Relaxed structures from a DFT study of Ti on Mo's site beside an adatom of H in free-standing monolayer 2H-MoTe2

They can include metastable forms and reference structures, such as a clean host or a free molecule. Learned potentials proposed many of the starting structures, and made any amorphous part.

A slab (HMo35Te72Ti, net moment 3 μB), relaxed in r2SCAN+rVV10:
109
Lattice="21.2375 0 0 -10.6187 18.3922 0 0 0 20" pbc="T T F"
Te 0.034 2.118 7.536
Te -1.755 5.182 7.503
Te 14.163 8.167 7.549
Te 1.762 11.244 7.55
Te -7.055 14.284 7.541
Te 7.032 14.27 7.516
Te -8.78 17.349 7.544
Te 5.206 17.318 7.463
Te -1.769 17.365 7.547
Te 7.088 2.043 7.562
Te 10.618 2.041 7.552
Te 14.163 2.02 7.568
Te 17.746 2.034 7.627
Te 3.549 2.054 7.568
Te 1.788 5.148 7.559
Te 5.318 5.115 7.56
Te 8.857 5.106 7.555
Te 12.401 5.097 7.565
Te 15.943 5.101 7.557
Te -3.539 8.181 7.565
Te 0.01 8.199 7.557
Te 3.547 8.19 7.553
Te 7.086 8.169 7.555
Te 10.623 8.168 7.559
Te -5.307 11.236 7.556
Te -1.771 11.245 7.552
Te 5.305 11.228 7.558
Te 8.843 11.239 7.571
Te 12.391 11.23 7.559
Te -3.538 14.305 7.561
Te -0.01 14.301 7.551
Te 3.524 14.292 7.579
Te 10.625 14.302 7.565
Te -5.284 17.371 7.553
Te 1.738 17.365 7.559
Te 8.823 17.387 7.71
Mo 3.597 0.002 9.359
Mo 10.599 0.001 9.353
Ti 0.217 0.139 9.368
Mo 12.388 3.043 9.353
Mo 1.809 3.126 9.359
Mo 5.323 3.073 9.354
Mo 8.861 3.066 9.352
Mo 15.913 3.073 9.356
Mo -1.709 3.249 9.359
Mo -3.519 6.129 9.353
Mo 7.092 6.132 9.352
Mo 10.624 6.125 9.351
Mo 14.176 6.133 9.351
Mo 0 6.163 9.354
Mo 3.556 6.163 9.353
Mo -1.764 9.213 9.351
Mo 1.779 9.216 9.352
Mo 5.319 9.193 9.353
Mo 8.849 9.19 9.354
Mo 12.399 9.186 9.351
Mo 15.918 9.197 9.351
Mo 3.53 12.237 9.354
Mo -7.075 12.259 9.353
Mo -3.537 12.258 9.351
Mo -0.004 12.265 9.352
Mo 7.056 12.272 9.359
Mo 10.627 12.255 9.357
Mo 8.763 15.156 9.36
Mo -8.794 15.278 9.356
Mo -5.314 15.323 9.354
Mo -1.766 15.329 9.352
Mo 1.742 15.327 9.354
Mo 5.317 15.334 9.358
Mo 3.527 18.343 9.358
Mo 6.77 18.305 9.36
Mo -3.516 18.381 9.353
Te 8.81 17.385 10.866
Te 7.09 2.043 11.144
Te 14.158 2.024 11.143
Te 17.739 2.048 11.089
Te 3.554 2.056 11.147
Te 5.32 5.117 11.146
Te 8.858 5.106 11.148
Te 12.4 5.099 11.138
Te 15.94 5.106 11.15
Te -3.54 8.183 11.138
Te 0.009 8.201 11.148
Te 10.625 8.166 11.145
Te -5.306 11.235 11.147
Te 8.845 11.232 11.142
Te 12.396 11.225 11.148
Te -3.537 14.303 11.143
Te 3.52 14.289 11.132
Te 10.634 14.292 11.148
Te 10.617 2.041 11.153
Te 0.039 2.135 11.191
Te -1.757 5.189 11.207
Te 1.789 5.155 11.152
Te 3.546 8.19 11.152
Te 7.086 8.168 11.151
Te 14.164 8.167 11.152
Te -1.771 11.245 11.151
Te 1.76 11.244 11.156
Te 5.3 11.223 11.153
Te -7.051 14.28 11.168
Te -0.012 14.3 11.154
Te 7.024 14.264 11.201
Te -8.767 17.341 11.18
Te -5.277 17.368 11.156
Te -1.769 17.364 11.158
Te 1.732 17.364 11.151
Te 5.195 17.315 11.254
H 8.603 17.221 12.537

A slab (HMo35Te72Ti, charge +1, net moment 2 μB), relaxed in r2SCAN+rVV10:
109
Lattice="21.2375 0 0 -10.6187 18.3922 0 0 0 20" pbc="T T F"
Te 3.533 2.031 8.225
Te 7.078 2.038 8.186
Te 10.618 2.04 8.165
Te 14.159 2.036 8.175
Te 17.706 2.033 8.208
Te 0.005 2.064 8.227
Te -1.77 5.118 8.166
Te 1.777 5.116 8.175
Te 5.31 5.1 8.185
Te 8.849 5.102 8.174
Te 12.39 5.102 8.173
Te 15.93 5.102 8.176
Te -3.542 8.169 8.173
Te 0.002 8.165 8.184
Te 3.544 8.17 8.172
Te 7.082 8.165 8.167
Te 10.62 8.168 8.172
Te 14.157 8.166 8.162
Te -5.309 11.231 8.172
Te -1.768 11.234 8.164
Te 1.768 11.234 8.165
Te 5.31 11.229 8.171
Te 8.85 11.233 8.177
Te 12.389 11.234 8.179
Te -7.071 14.293 8.174
Te -3.543 14.302 8.186
Te 0 14.297 8.165
Te 3.541 14.299 8.18
Te 7.068 14.287 8.165
Te 10.621 14.306 8.208
Te -8.822 17.354 8.225
Te -5.296 17.363 8.177
Te -1.766 17.366 8.173
Te 1.766 17.366 8.172
Te 5.291 17.357 8.16
Te 8.831 17.352 8.231
Ti 0.027 0.001 10.042
Mo 10.619 0.003 9.967
Mo -1.793 3.133 10.001
Mo 1.793 3.129 10.013
Mo 5.319 3.065 9.992
Mo 8.858 3.057 9.971
Mo 12.385 3.054 9.967
Mo 15.919 3.063 9.979
Mo -3.534 6.128 9.973
Mo 0.001 6.115 9.982
Mo 3.539 6.135 9.978
Mo 7.082 6.13 9.971
Mo 10.619 6.125 9.966
Mo 14.161 6.132 9.967
Mo -1.774 9.199 9.967
Mo 1.778 9.199 9.968
Mo 5.317 9.187 9.967
Mo 8.845 9.187 9.968
Mo 12.396 9.185 9.967
Mo 15.919 9.185 9.965
Mo -3.534 12.245 9.968
Mo 3.536 12.246 9.966
Mo 10.618 12.246 9.981
Mo -7.072 12.253 9.975
Mo -0.001 12.256 9.964
Mo 7.073 12.255 9.972
Mo -8.808 15.269 10.008
Mo -5.317 15.327 9.984
Mo -1.758 15.322 9.969
Mo 1.761 15.32 9.966
Mo 5.318 15.327 9.976
Mo 8.804 15.261 9.997
Mo -7.01 18.369 10.017
Mo -3.529 18.379 9.98
Mo 3.54 18.379 9.971
Mo 7 18.367 9.995
H 0.308 0.112 11.837
Te 3.555 2.047 11.794
Te 7.097 2.039 11.775
Te 10.622 2.039 11.771
Te 14.148 2.036 11.768
Te 17.682 2.041 11.776
Te -0.004 2.191 11.824
Te 5.319 5.117 11.775
Te 8.854 5.105 11.765
Te 12.389 5.103 11.759
Te 15.922 5.111 11.768
Te -1.784 5.154 11.805
Te 1.787 5.158 11.807
Te -3.545 8.178 11.762
Te 0.001 8.181 11.76
Te 3.546 8.183 11.768
Te 7.082 8.169 11.769
Te 10.62 8.166 11.761
Te 14.158 8.166 11.769
Te -5.301 11.222 11.765
Te -1.765 11.235 11.767
Te 1.767 11.237 11.766
Te 5.304 11.226 11.765
Te 8.842 11.222 11.769
Te 12.393 11.22 11.768
Te -7.043 14.258 11.803
Te -3.527 14.292 11.761
Te 0.002 14.294 11.767
Te 3.532 14.293 11.758
Te 7.047 14.267 11.797
Te 10.613 14.279 11.785
Te -8.703 17.275 11.84
Te 8.759 17.313 11.789
Te -5.25 17.352 11.809
Te -1.752 17.361 11.769
Te 1.762 17.363 11.763
Te 5.264 17.35 11.801

A slab (HMo35Te72Ti, charge +1), relaxed in r2SCAN+rVV10:
109
Lattice="21.2375 0 0 -10.6187 18.3922 0 0 0 20" pbc="T T F"
Te -1.766 5.136 8.142
Te 5.289 17.353 8.142
Te 3.548 2.041 8.185
Te 7.089 2.044 8.171
Te 10.622 2.043 8.162
Te 14.17 2.039 8.173
Te 17.726 2.027 8.216
Te 0.008 2.064 8.233
Te 1.781 5.113 8.187
Te 5.315 5.102 8.183
Te 8.857 5.109 8.163
Te 12.397 5.104 8.171
Te 15.937 5.103 8.169
Te -3.535 8.172 8.173
Te 0.007 8.174 8.175
Te 3.549 8.178 8.159
Te 7.086 8.17 8.167
Te 10.623 8.17 8.166
Te 14.161 8.172 8.163
Te -5.304 11.236 8.168
Te -1.766 11.243 8.16
Te 1.774 11.237 8.166
Te 5.312 11.23 8.161
Te 8.859 11.24 8.188
Te 12.394 11.231 8.173
Te -7.083 14.298 8.194
Te -3.538 14.304 8.17
Te -0.001 14.302 8.161
Te 3.547 14.302 8.181
Te 7.078 14.291 8.181
Te 10.625 14.304 8.203
Te 8.83 17.349 8.24
Te -8.844 17.361 8.201
Te -5.314 17.379 8.202
Te -1.764 17.368 8.165
Te 1.774 17.369 8.172
Mo 3.539 0.023 10.008
Mo 7.107 0.007 9.972
Mo 10.622 0.003 9.962
Mo 5.322 3.049 9.981
Mo 1.833 3.086 9.999
Mo 8.859 3.07 9.964
Mo 12.392 3.052 9.963
Mo 15.932 3.069 9.975
Mo -1.767 3.171 9.991
Mo -3.526 6.118 9.967
Mo -0.017 6.127 9.974
Mo 7.093 6.129 9.965
Mo 10.624 6.127 9.962
Mo 14.172 6.133 9.963
Mo 3.548 6.157 9.97
Mo -1.764 9.208 9.962
Mo 1.783 9.194 9.963
Mo 5.314 9.193 9.964
Mo 8.854 9.185 9.967
Mo 12.392 9.186 9.966
Mo 15.928 9.192 9.962
Mo 3.547 12.248 9.964
Mo 7.061 12.246 9.973
Mo 14.165 12.238 9.974
Mo -3.532 12.258 9.964
Mo 0.002 12.261 9.96
Mo 10.643 12.254 9.986
Mo -5.297 15.313 9.979
Mo -1.764 15.325 9.964
Mo 1.761 15.32 9.963
Mo 5.316 15.344 9.977
Mo 8.837 15.251 10.009
Mo 12.395 15.311 10.012
Mo 6.978 18.342 9.995
Mo 3.557 18.382 9.969
Ti -10.576 18.365 10.051
Te 7.105 2.046 11.771
Te 10.623 2.042 11.762
Te 14.159 2.041 11.763
Te 17.707 2.041 11.758
Te 3.57 2.062 11.809
Te 0.003 2.156 11.79
Te 1.787 5.145 11.774
Te 5.322 5.115 11.759
Te 8.86 5.11 11.763
Te 12.396 5.105 11.753
Te 15.931 5.113 11.766
Te -1.776 5.165 11.811
Te -3.536 8.178 11.753
Te 0.006 8.186 11.757
Te 3.548 8.187 11.771
Te 7.085 8.169 11.762
Te 10.623 8.164 11.763
Te 14.164 8.17 11.763
Te -5.294 11.227 11.764
Te -1.763 11.242 11.763
Te 1.771 11.238 11.758
Te 5.302 11.223 11.771
Te 8.85 11.225 11.761
Te 12.402 11.215 11.776
Te -7.052 14.265 11.782
Te -3.523 14.296 11.768
Te 0 14.299 11.762
Te 3.533 14.295 11.755
Te 7.047 14.263 11.791
Te 10.623 14.273 11.805
Te 5.252 17.348 11.818
Te 8.72 17.293 11.805
Te -5.269 17.371 11.77
Te -1.752 17.365 11.765
Te 1.765 17.367 11.755
Te -8.713 17.295 11.858
H 10.7 18.138 11.851

A slab (HMo35Te72Ti, charge +1, net moment 2 μB), relaxed in r2SCAN+rVV10:
109
Lattice="21.2375 0 0 -10.6187 18.3922 0 0 0 20" pbc="T T F"
Te 3.549 2.049 7.511
Te 7.085 2.044 7.521
Te 10.614 2.044 7.516
Te 14.151 2.037 7.532
Te 0.009 2.103 7.503
Te 17.694 2.064 7.523
Te -1.775 5.141 7.5
Te 1.784 5.126 7.519
Te 5.314 5.113 7.519
Te 8.849 5.108 7.512
Te 12.384 5.107 7.521
Te 15.921 5.115 7.52
Te -3.542 8.18 7.519
Te 0.004 8.18 7.521
Te 3.542 8.183 7.509
Te 7.078 8.169 7.515
Te 10.615 8.17 7.521
Te 14.155 8.172 7.509
Te -5.305 11.235 7.519
Te -1.765 11.242 7.512
Te 1.769 11.242 7.517
Te 5.306 11.227 7.521
Te 8.841 11.236 7.532
Te 12.39 11.23 7.52
Te -7.053 14.283 7.498
Te -3.532 14.306 7.523
Te 0.002 14.303 7.516
Te 3.543 14.307 7.545
Te 7.045 14.269 7.479
Te 10.635 14.291 7.522
Te -8.792 17.345 7.502
Te -5.289 17.373 7.519
Te -1.762 17.367 7.51
Te 1.757 17.372 7.522
Te 5.262 17.359 7.481
Te 8.835 17.363 7.663
Mo 3.579 0.02 9.317
Mo 10.611 0.004 9.317
Mo 17.504 0.033 9.33
Ti 0.187 0.106 9.329
Mo -1.788 3.135 9.319
Mo 1.807 3.09 9.316
Mo 5.309 3.066 9.313
Mo 8.853 3.071 9.314
Mo 12.38 3.06 9.317
Mo 15.924 3.075 9.321
Mo -3.54 6.133 9.314
Mo -0.007 6.131 9.313
Mo 7.087 6.13 9.313
Mo 10.612 6.126 9.314
Mo 14.154 6.139 9.314
Mo 3.549 6.156 9.312
Mo -1.769 9.205 9.313
Mo 1.778 9.201 9.314
Mo 5.31 9.188 9.316
Mo 8.841 9.19 9.317
Mo 12.395 9.188 9.314
Mo 15.918 9.19 9.313
Mo 3.541 12.245 9.319
Mo -7.077 12.26 9.314
Mo -3.531 12.256 9.313
Mo 0.001 12.262 9.315
Mo 7.059 12.272 9.324
Mo 10.625 12.253 9.32
Mo 8.78 15.144 9.328
Mo -8.796 15.272 9.318
Mo -5.315 15.32 9.314
Mo -1.76 15.332 9.315
Mo 1.757 15.334 9.32
Mo 5.346 15.347 9.325
Mo -3.515 18.385 9.313
Mo 3.538 18.369 9.325
Te 8.824 17.355 10.854
Te 7.085 2.044 11.105
Te 10.611 2.046 11.116
Te 14.146 2.044 11.11
Te 0.013 2.122 11.14
Te 3.552 2.051 11.12
Te 17.691 2.084 11.121
Te -1.775 5.148 11.131
Te 1.786 5.131 11.108
Te 5.314 5.113 11.106
Te 8.848 5.108 11.114
Te 12.383 5.11 11.108
Te 15.919 5.123 11.112
Te -3.542 8.182 11.107
Te 0.003 8.181 11.105
Te 3.541 8.18 11.118
Te 7.078 8.165 11.115
Te 10.617 8.168 11.108
Te 14.156 8.173 11.117
Te -5.304 11.233 11.107
Te -1.767 11.241 11.114
Te 1.766 11.239 11.115
Te 5.3 11.22 11.118
Te 8.844 11.228 11.109
Te 12.396 11.225 11.112
Te -7.048 14.28 11.132
Te -3.533 14.304 11.105
Te -0.003 14.301 11.116
Te 3.538 14.303 11.098
Te 10.649 14.28 11.12
Te -8.774 17.34 11.142
Te -5.284 17.372 11.11
Te -1.765 17.367 11.119
Te 1.747 17.371 11.118
Te 7.037 14.258 11.171
Te 5.246 17.355 11.172
H 8.589 17.227 12.521

A slab (HMo35Te72Ti, charge +1, net moment 2 μB), relaxed in HSE06:
109
Lattice="21.0747 0 0 -10.5374 18.2512 0 0 0 20" pbc="T T F"
Te 3.508 2.024 8.239
Te 7.024 2.029 8.197
Te 10.533 2.032 8.175
Te 14.044 2.025 8.18
Te 17.562 2.031 8.216
Te 0.005 2.064 8.228
Te -1.757 5.091 8.165
Te 1.763 5.078 8.194
Te 5.268 5.069 8.197
Te 8.78 5.07 8.181
Te 12.293 5.07 8.184
Te 15.805 5.074 8.186
Te -3.517 8.112 8.189
Te 0.001 8.105 8.2
Te 3.514 8.114 8.18
Te 7.025 8.107 8.177
Te 10.536 8.112 8.185
Te 14.046 8.111 8.172
Te 5.266 11.146 8.181
Te -5.273 11.152 8.191
Te -1.759 11.153 8.177
Te 1.75 11.152 8.177
Te 8.776 11.15 8.183
Te 12.295 11.153 8.191
Te -7.012 14.188 8.173
Te -3.52 14.2 8.203
Te -0.005 14.192 8.177
Te 3.51 14.194 8.189
Te 7.001 14.175 8.154
Te 10.539 14.195 8.22
Te -8.745 17.223 8.233
Te -5.258 17.239 8.194
Te -1.753 17.238 8.179
Te 1.748 17.239 8.179
Te 5.238 17.225 8.151
Te 8.757 17.223 8.25
Ti 0.061 0.033 10.029
Mo 10.535 0.008 9.968
Mo 5.279 3.048 9.997
Mo 8.789 3.044 9.973
Mo 12.289 3.034 9.968
Mo 15.785 3.048 9.977
Mo -1.784 3.133 9.999
Mo 1.781 3.1 10.022
Mo -3.503 6.079 9.978
Mo -0.007 6.067 9.988
Mo 3.512 6.103 9.983
Mo 7.03 6.089 9.974
Mo 10.534 6.083 9.969
Mo 14.051 6.095 9.97
Mo -1.762 9.135 9.974
Mo 1.765 9.131 9.973
Mo 5.272 9.12 9.97
Mo 8.772 9.127 9.97
Mo 12.303 9.122 9.972
Mo 15.79 9.118 9.972
Mo 10.53 12.148 9.982
Mo -7.025 12.18 9.983
Mo -3.509 12.159 9.975
Mo -0.005 12.165 9.969
Mo 3.508 12.159 9.967
Mo 7.017 12.174 9.971
Mo -8.722 15.141 10.008
Mo 8.707 15.129 9.989
Mo -5.287 15.215 9.992
Mo -1.746 15.215 9.973
Mo 1.746 15.21 9.966
Mo 5.282 15.217 9.972
Mo -6.956 18.243 10.027
Mo -3.495 18.242 9.983
Mo 3.514 18.241 9.968
Mo 6.915 18.226 9.986
Te 3.505 14.192 11.747
H 0.414 0.143 11.832
Te 3.536 2.044 11.797
Te 7.045 2.03 11.769
Te 10.539 2.03 11.763
Te 14.035 2.022 11.761
Te 17.541 2.031 11.759
Te -0.004 2.185 11.828
Te -1.771 5.119 11.813
Te 1.775 5.122 11.8
Te 5.278 5.087 11.77
Te 8.785 5.072 11.762
Te 12.292 5.069 11.753
Te 15.796 5.077 11.763
Te -3.52 8.119 11.758
Te 0.001 8.122 11.756
Te 3.518 8.128 11.769
Te 7.026 8.111 11.764
Te 10.535 8.11 11.755
Te 14.045 8.108 11.77
Te -5.266 11.143 11.761
Te 5.262 11.146 11.756
Te 8.767 11.143 11.765
Te 12.294 11.141 11.766
Te -1.754 11.155 11.767
Te 1.752 11.157 11.761
Te -6.988 14.155 11.818
Te -3.502 14.192 11.757
Te 0.001 14.191 11.761
Te 6.983 14.162 11.799
Te 10.525 14.175 11.767
Te -8.616 17.145 11.849
Te -5.205 17.23 11.805
Te -1.736 17.235 11.768
Te 1.747 17.236 11.754
Te 5.217 17.219 11.799
Te 8.695 17.191 11.75

A slab (HMo35Te72Ti, charge +1), relaxed in HSE06:
109
Lattice="21.0747 0 0 -10.5374 18.2512 0 0 0 20" pbc="T T F"
Te -1.758 5.109 8.12
Te 5.232 17.215 8.12
Te 3.519 2.025 8.188
Te 7.03 2.031 8.173
Te 10.533 2.03 8.156
Te 14.054 2.022 8.163
Te 17.587 2.011 8.219
Te 1.762 5.079 8.186
Te 5.268 5.065 8.184
Te 8.782 5.071 8.159
Te 12.296 5.066 8.169
Te 15.811 5.066 8.162
Te -3.518 8.112 8.173
Te 0.001 8.114 8.173
Te 3.515 8.118 8.155
Te 7.025 8.109 8.167
Te 10.534 8.106 8.16
Te 14.044 8.11 8.156
Te 5.262 11.144 8.155
Te 12.291 11.143 8.172
Te -5.274 11.154 8.163
Te -1.764 11.161 8.156
Te 1.75 11.155 8.166
Te 8.782 11.153 8.186
Te -7.051 14.198 8.202
Te -3.529 14.203 8.176
Te -0.012 14.195 8.157
Te 3.51 14.191 8.176
Te 7.017 14.182 8.184
Te 10.541 14.188 8.191
Te -8.784 17.236 8.186
Te -1.762 17.238 8.163
Te 1.751 17.238 8.173
Te -5.287 17.255 8.203
Te 0.009 2.054 8.252
Te 8.759 17.212 8.254
Mo 12.293 3.024 9.95
Mo 14.063 6.088 9.95
Mo -0.012 12.172 9.95
Mo 3.498 0.026 10.009
Mo 7.044 0.01 9.965
Mo 10.528 0.01 9.951
Mo 5.276 3.027 9.975
Mo 8.789 3.05 9.955
Mo 15.792 3.048 9.959
Mo 1.832 3.075 9.996
Mo -1.758 3.185 9.978
Mo -3.496 6.063 9.954
Mo -0.033 6.078 9.963
Mo 3.512 6.116 9.962
Mo 7.034 6.082 9.956
Mo 10.535 6.082 9.951
Mo -1.758 9.141 9.95
Mo 1.765 9.125 9.952
Mo 5.263 9.127 9.954
Mo 8.784 9.114 9.956
Mo 12.289 9.111 9.955
Mo 15.791 9.125 9.95
Mo 6.994 12.15 9.963
Mo 14.048 12.142 9.965
Mo -3.517 12.165 9.954
Mo 3.515 12.155 9.953
Mo 10.554 12.164 9.976
Mo 8.784 15.12 9.997
Mo -5.278 15.211 9.974
Mo -1.758 15.211 9.955
Mo 1.74 15.2 9.951
Mo 5.259 15.238 9.965
Mo 12.265 15.206 10.01
Mo 3.537 18.242 9.955
Mo 6.894 18.178 9.979
Ti -10.456 18.202 10.055
Te 10.538 2.029 11.746
Te 14.045 2.024 11.745
Te 17.567 2.023 11.722
Te 5.275 5.082 11.742
Te 8.787 5.073 11.747
Te 12.296 5.066 11.73
Te 15.805 5.073 11.745
Te -3.519 8.117 11.728
Te -0.002 8.127 11.737
Te 7.024 8.109 11.742
Te 10.535 8.101 11.746
Te 14.047 8.107 11.745
Te -5.263 11.141 11.749
Te 8.772 11.138 11.742
Te -1.76 11.159 11.746
Te 1.748 11.156 11.737
Te -3.51 14.192 11.747
Te -0.009 14.192 11.746
Te 3.497 14.186 11.736
Te -1.745 17.235 11.749
Te 1.746 17.237 11.729
Te 3.544 2.05 11.8
Te 7.05 2.035 11.755
Te -0.001 2.16 11.765
Te -1.771 5.138 11.808
Te 1.766 5.117 11.76
Te 3.515 8.129 11.756
Te 5.253 11.139 11.756
Te 12.299 11.124 11.757
Te -7.015 14.153 11.762
Te 6.987 14.159 11.764
Te 10.532 14.154 11.799
Te -5.231 17.246 11.761
Te 5.2 17.212 11.811
Te 8.664 17.168 11.765
Te -8.62 17.142 11.88
H -10.26 18.095 11.867

A slab (HMo35Te72Ti, charge +1, net moment 2 μB), relaxed in HSE06:
109
Lattice="21.0747 0 0 -10.5374 18.2512 0 0 0 20" pbc="T T F"
Te 3.522 2.034 7.525
Te 7.029 2.028 7.535
Te 10.53 2.03 7.527
Te 14.04 2.021 7.545
Te 0.009 2.098 7.521
Te 17.556 2.053 7.545
Te -1.763 5.11 7.507
Te 1.769 5.087 7.535
Te 5.271 5.073 7.535
Te 8.78 5.069 7.526
Te 12.288 5.068 7.533
Te 15.798 5.079 7.531
Te -3.515 8.118 7.533
Te 0.004 8.117 7.536
Te 3.515 8.12 7.523
Te 7.023 8.105 7.527
Te 10.533 8.108 7.533
Te 14.046 8.11 7.522
Te -5.264 11.148 7.532
Te 5.263 11.139 7.532
Te 8.77 11.148 7.546
Te 12.298 11.142 7.531
Te -1.752 11.156 7.526
Te 1.756 11.155 7.528
Te -6.994 14.17 7.506
Te -3.506 14.196 7.536
Te 0.001 14.194 7.528
Te 6.989 14.157 7.487
Te 10.556 14.177 7.545
Te -8.715 17.209 7.52
Te -5.247 17.239 7.535
Te -1.748 17.235 7.523
Te 1.741 17.239 7.532
Te 5.218 17.225 7.487
Te 3.519 14.199 7.562
Te 8.765 17.228 7.683
Mo 3.559 0.025 9.326
Mo 10.531 0.005 9.321
Mo 17.355 0.024 9.338
Ti 0.194 0.11 9.335
Mo 5.267 3.041 9.322
Mo 8.784 3.047 9.319
Mo 12.282 3.036 9.322
Mo -1.776 3.133 9.326
Mo 1.801 3.069 9.326
Mo 15.793 3.059 9.327
Mo -3.511 6.087 9.321
Mo -0.013 6.082 9.321
Mo 3.519 6.11 9.32
Mo 7.031 6.083 9.32
Mo 10.532 6.081 9.319
Mo 14.046 6.092 9.319
Mo -1.756 9.135 9.319
Mo 1.765 9.132 9.32
Mo 5.27 9.117 9.321
Mo 8.77 9.118 9.322
Mo 12.299 9.118 9.319
Mo 15.796 9.12 9.318
Mo 3.514 12.149 9.324
Mo 10.546 12.148 9.327
Mo -7.021 12.167 9.321
Mo -3.505 12.163 9.319
Mo 0.002 12.169 9.32
Mo 6.999 12.178 9.33
Mo 8.698 15.018 9.338
Mo -8.711 15.146 9.326
Mo -5.277 15.199 9.321
Mo -1.747 15.214 9.32
Mo 1.741 15.22 9.324
Mo 5.312 15.234 9.332
Mo -3.486 18.244 9.32
Mo 3.508 18.224 9.33
Te 8.751 17.219 10.853
Te 3.527 2.036 11.123
Te 7.031 2.028 11.106
Te 10.528 2.031 11.114
Te 14.033 2.027 11.106
Te 0.013 2.115 11.14
Te 17.551 2.074 11.114
Te -1.764 5.117 11.139
Te 1.771 5.094 11.109
Te 5.272 5.075 11.106
Te 8.781 5.07 11.112
Te 12.288 5.07 11.106
Te 15.795 5.088 11.112
Te -3.515 8.121 11.105
Te 0.003 8.119 11.104
Te 3.513 8.119 11.117
Te 7.023 8.102 11.114
Te 10.535 8.106 11.106
Te 14.047 8.11 11.115
Te -5.262 11.146 11.106
Te 5.257 11.132 11.117
Te 8.772 11.14 11.106
Te 12.304 11.135 11.112
Te -1.753 11.156 11.112
Te 1.752 11.153 11.114
Te -6.988 14.165 11.139
Te -3.505 14.194 11.103
Te -0.003 14.192 11.114
Te 3.51 14.194 11.091
Te 10.571 14.162 11.114
Te -8.698 17.204 11.141
Te -5.24 17.238 11.11
Te -1.749 17.234 11.117
Te 1.731 17.238 11.117
Te 6.976 14.143 11.179
Te 5.199 17.221 11.179
H 8.538 17.098 12.513

A slab (HMo35Te72Ti, charge +1), relaxed in HSE06:
109
Lattice="21.0747 0 0 -10.5374 18.2512 0 0 0 20" pbc="T T F"
Te 3.51 2.025 8.237
Te 7.024 2.028 8.2
Te 10.534 2.031 8.176
Te 14.048 2.026 8.185
Te 17.565 2.029 8.215
Te 0.008 2.062 8.23
Te -1.756 5.088 8.172
Te 1.764 5.078 8.2
Te 5.269 5.068 8.2
Te 8.781 5.069 8.183
Te 12.294 5.07 8.185
Te 15.806 5.074 8.186
Te -3.515 8.112 8.191
Te 0.002 8.106 8.199
Te 3.516 8.114 8.182
Te 7.027 8.106 8.179
Te 10.538 8.112 8.186
Te 14.048 8.111 8.176
Te 5.268 11.146 8.18
Te -5.271 11.153 8.193
Te -1.757 11.153 8.179
Te 1.752 11.151 8.178
Te 8.779 11.152 8.188
Te 12.298 11.152 8.191
Te -7.011 14.187 8.177
Te -3.518 14.199 8.202
Te -0.004 14.192 8.177
Te 3.513 14.195 8.192
Te 7.003 14.176 8.154
Te 10.541 14.196 8.22
Te -8.744 17.224 8.234
Te -5.258 17.238 8.201
Te -1.752 17.238 8.181
Te 1.749 17.239 8.178
Te 5.242 17.225 8.152
Te 8.76 17.224 8.256
Ti 0.069 0.036 10.033
Mo 10.538 0.007 9.969
Mo 5.278 3.046 9.999
Mo 8.79 3.044 9.975
Mo 12.289 3.035 9.969
Mo -1.778 3.125 10.003
Mo 1.785 3.094 10.024
Mo 15.794 3.052 9.979
Mo -3.506 6.079 9.981
Mo -0.009 6.073 9.99
Mo 3.515 6.104 9.985
Mo 7.031 6.088 9.976
Mo 10.537 6.083 9.971
Mo 14.052 6.092 9.972
Mo -1.759 9.134 9.975
Mo 1.765 9.131 9.974
Mo 5.275 9.121 9.971
Mo 8.773 9.124 9.972
Mo 12.302 9.122 9.974
Mo 15.794 9.119 9.974
Mo -7.026 12.176 9.985
Mo -3.506 12.16 9.977
Mo -0.002 12.166 9.97
Mo 3.51 12.157 9.967
Mo 7.015 12.176 9.972
Mo 10.539 12.151 9.984
Mo -8.722 15.147 10.01
Mo 8.711 15.121 9.991
Mo -5.283 15.209 9.994
Mo -1.746 15.214 9.974
Mo 1.747 15.212 9.966
Mo 5.288 15.22 9.973
Mo -6.962 18.248 10.028
Mo -3.492 18.242 9.985
Mo 3.516 18.237 9.97
Mo 6.913 18.233 9.988
Te 3.507 14.192 11.745
H 0.398 0.179 11.836
Te 3.538 2.044 11.803
Te 7.046 2.029 11.772
Te 10.54 2.029 11.765
Te 14.038 2.022 11.759
Te 17.542 2.03 11.765
Te 0 2.189 11.835
Te -1.772 5.119 11.812
Te 1.776 5.122 11.799
Te 5.28 5.086 11.772
Te 8.787 5.072 11.764
Te 12.292 5.068 11.756
Te 15.797 5.078 11.767
Te -3.517 8.119 11.761
Te 0.003 8.124 11.761
Te 3.52 8.13 11.77
Te 7.027 8.111 11.766
Te 10.536 8.109 11.757
Te 14.047 8.108 11.77
Te -5.263 11.143 11.763
Te 5.263 11.146 11.758
Te 8.77 11.144 11.763
Te 12.296 11.139 11.77
Te -1.751 11.155 11.768
Te 1.754 11.157 11.762
Te -6.988 14.155 11.818
Te -3.499 14.191 11.762
Te 0.003 14.191 11.761
Te 6.984 14.162 11.802
Te 10.526 14.175 11.771
Te -8.623 17.149 11.848
Te -5.207 17.229 11.803
Te -1.734 17.234 11.77
Te 1.749 17.236 11.757
Te 5.219 17.218 11.801
Te 8.697 17.189 11.751
